Relaxed point defects in MgB7 (Imma)

Each is one defect in a periodic cell, named by the atoms that it adds and removes. Nearby atoms may have rearranged, and its site needn't be the most stable one. Unless it was free, the lattice is the bulk crystal's, which may come from another functional.

Mg in place of one B atom (B111Mg17, charge -1), loosely relaxed in r2SCAN:
128
Lattice="-5.9572 0 -8.1004 -5.9572 0 8.1004 0 10.4365 0" pbc="T T T"
B -5.957 6.917 -7.942
B -5.957 8.644 -7.892
B -6.885 5.841 -6.817
B -5.029 5.84 -6.817
B -5.957 4.327 -6.701
Mg -7.319 2.484 -6.205
Mg -4.595 2.484 -6.205
Mg -5.957 7.458 -5.232
Mg -5.957 10.351 -5.181
B -5.957 3.705 -4.963
B -5.957 1.875 -4.541
B -7.462 4.403 -4.432
B -4.452 4.404 -4.432
B -7.508 1.013 -4.281
B -4.406 1.014 -4.281
B -8.994 1.766 -3.814
B -2.92 1.766 -3.814
B -8.951 3.499 -3.846
B -2.963 3.499 -3.846
B -7.473 6.032 -3.703
B -4.441 6.032 -3.703
B -7.517 9.678 -3.685
B -4.397 9.679 -3.685
B -5.957 8.989 -3.172
B -5.957 6.684 -3.121
B -9.903 0.661 -2.72
B -8.067 0.677 -2.677
B -3.847 0.678 -2.677
B -2.011 0.661 -2.72
B -9.864 4.565 -2.747
B -8.006 4.564 -2.74
B -3.908 4.564 -2.74
B -2.05 4.566 -2.746
Mg -5.957 2.81 -2.614
B -8.935 6.088 -2.636
B -2.98 6.089 -2.636
B -8.958 9.577 -2.629
B -2.956 9.578 -2.629
Mg -7.444 7.841 -2.054
Mg -4.47 7.841 -2.054
B -5.957 6.1 -1.418
B -5.957 9.598 -1.444
B -6.911 0.665 -1.31
B -5.004 0.665 -1.31
B -6.899 4.59 -1.311
B -5.015 4.59 -1.311
Mg -9.143 2.527 -1.074
Mg -2.772 2.527 -1.074
B -8.932 6.707 -0.953
B -2.982 6.707 -0.953
B -8.926 8.948 -0.967
B -2.989 8.948 -0.967
B -10.443 6.016 -0.392
B -7.432 6.047 -0.363
B -4.483 6.047 -0.363
B -1.471 6.016 -0.392
B -10.43 9.607 -0.39
B -7.427 9.619 -0.367
B -4.487 9.619 -0.367
B -1.485 9.607 -0.39
B -5.957 1.737 -0.207
B -5.957 3.5 -0.197
B -5.957 6.965 0.2
B -5.957 8.705 0.194
B -10.445 0.76 0.343
B -1.469 0.76 0.343
B -10.448 4.385 0.337
B -1.466 4.385 0.337
B -7.424 0.811 0.37
B -4.49 0.811 0.37
B -7.438 4.406 0.361
B -4.477 4.407 0.361
B -8.93 1.46 0.941
B -2.985 1.46 0.941
B -8.949 3.719 0.931
B -2.965 3.719 0.931
Mg -9.061 7.853 1.068
Mg -2.853 7.853 1.068
B -10.869 9.649 1.245
B -1.045 9.649 1.245
B -6.887 5.889 1.318
B -5.027 5.889 1.318
B -6.88 9.776 1.319
B -5.034 9.776 1.319
B -5.957 0.868 1.426
B -5.957 4.361 1.421
Mg -7.454 2.615 2.017
Mg -4.46 2.615 2.017
B -8.923 0.894 2.645
B -2.991 0.894 2.645
B -8.953 4.339 2.61
B -2.961 4.339 2.61
B -9.861 5.872 2.712
B -8.011 5.888 2.714
B -3.903 5.888 2.713
B -2.053 5.871 2.712
B -9.774 9.762 2.692
B -7.983 9.789 2.729
B -3.931 9.789 2.729
B -2.14 9.761 2.692
Mg -5.957 7.841 2.928
B -5.957 1.495 3.108
B -5.957 3.734 3.115
B -7.454 0.832 3.683
B -4.461 0.832 3.683
B -7.467 4.413 3.675
B -4.447 4.413 3.675
B -8.932 6.966 3.835
B -2.982 6.965 3.835
B -8.916 8.717 3.847
B -2.999 8.717 3.847
B -7.466 6.041 4.393
B -4.448 6.041 4.393
B -7.448 9.623 4.408
B -4.466 9.622 4.408
B -5.957 6.702 4.965
B -5.957 8.953 4.977
Mg -5.957 2.533 5.179
Mg -7.441 7.826 6.066
Mg -4.473 7.826 6.066
B -5.957 6.066 6.646
B -5.957 9.538 6.673
B -6.878 0.656 6.785
B -5.036 0.656 6.785
B -6.886 4.547 6.751
B -5.028 4.547 6.751
B -5.957 1.707 7.903
B -5.957 3.458 7.855
